Relaxed crystal structures

Cr(SO4)F (C2/c), relaxed in r2SCAN+U:
{"group": "C2/c", "cell": {"a": 7.242, "b": 7.047, "c": 7.231, "beta": 119.74}, "sites": [["Cr", "4c", 0.25, 0.25, 0], ["S", "4e", 0, 0.134, 0.25], ["O", "8f", 0.0983, 0.261, 0.162], ["O", "8f", 0.1641, 0.0163, 0.4222], ["F", "4e", 0, 0.6635, 0.25]]}

Cr(SO4)F (P4/n), relaxed in r2SCAN+U:
{"group": "P4/n", "origin": 2, "cell": {"a": 6.176, "c": 3.92}, "sites": [["Cr", "2c", 0.25, 0.25, 0.3021], ["F", "2c", 0.25, 0.25, 0.7964], ["S", "2b", 0.25, 0.75, 0.5], ["O", "8g", 0.3078, 0.5636, 0.2832]]}

CrOF (Pmn21), relaxed in r2SCAN+U:
{"group": "Pmn2_1", "cell": {"a": 3.006, "b": 4.6, "c": 4.563}, "sites": [["Cr", "2a", 0, 0.2806, 0], ["O", "2a", 0, 0.5582, 0.3046], ["F", "2a", 0, 0.9432, 0.7039]]}

CrOF (P42/m), relaxed in r2SCAN+U:
{"group": "P4_2/m", "cell": {"a": 6.491, "c": 3.004}, "sites": [["Cr", "4j", 0.7635, 0.2317, 0], ["O", "4j", 0.0532, 0.2568, 0], ["F", "4j", 0.4453, 0.2561, 0]]}

CrOF (P21/c), relaxed in r2SCAN+U:
{"group": "P2_1/c", "cell": {"a": 6.051, "b": 4.593, "c": 5.466, "beta": 123.69}, "sites": [["Cr", "4e", 0.2251, 0.0136, -0.0182], ["O", "4e", 0.1027, 0.1884, 0.1986], ["F", "4e", 0.5995, 0.1907, 0.2035]]}

CrOF (Pnma), relaxed in r2SCAN+U:
{"group": "Pnma", "cell": {"a": 9.671, "b": 2.998, "c": 4.604}, "sites": [["Cr", "4c", 0.147, 0.25, 1.034], ["O", "4c", 0.2776, 0.25, 0.3368], ["F", "4c", 0.9682, 0.25, 0.7816]]}

CrOF (Pca21), relaxed in r2SCAN+U:
{"group": "Pca2_1", "cell": {"a": 5.505, "b": 4.514, "c": 5.012}, "sites": [["Cr", "4a", 0.8957, 0.7822, 0.25], ["O", "4a", 0.1352, 0.0162, 0.4203], ["F", "4a", 0.1327, 0.4822, 0.0824]]}
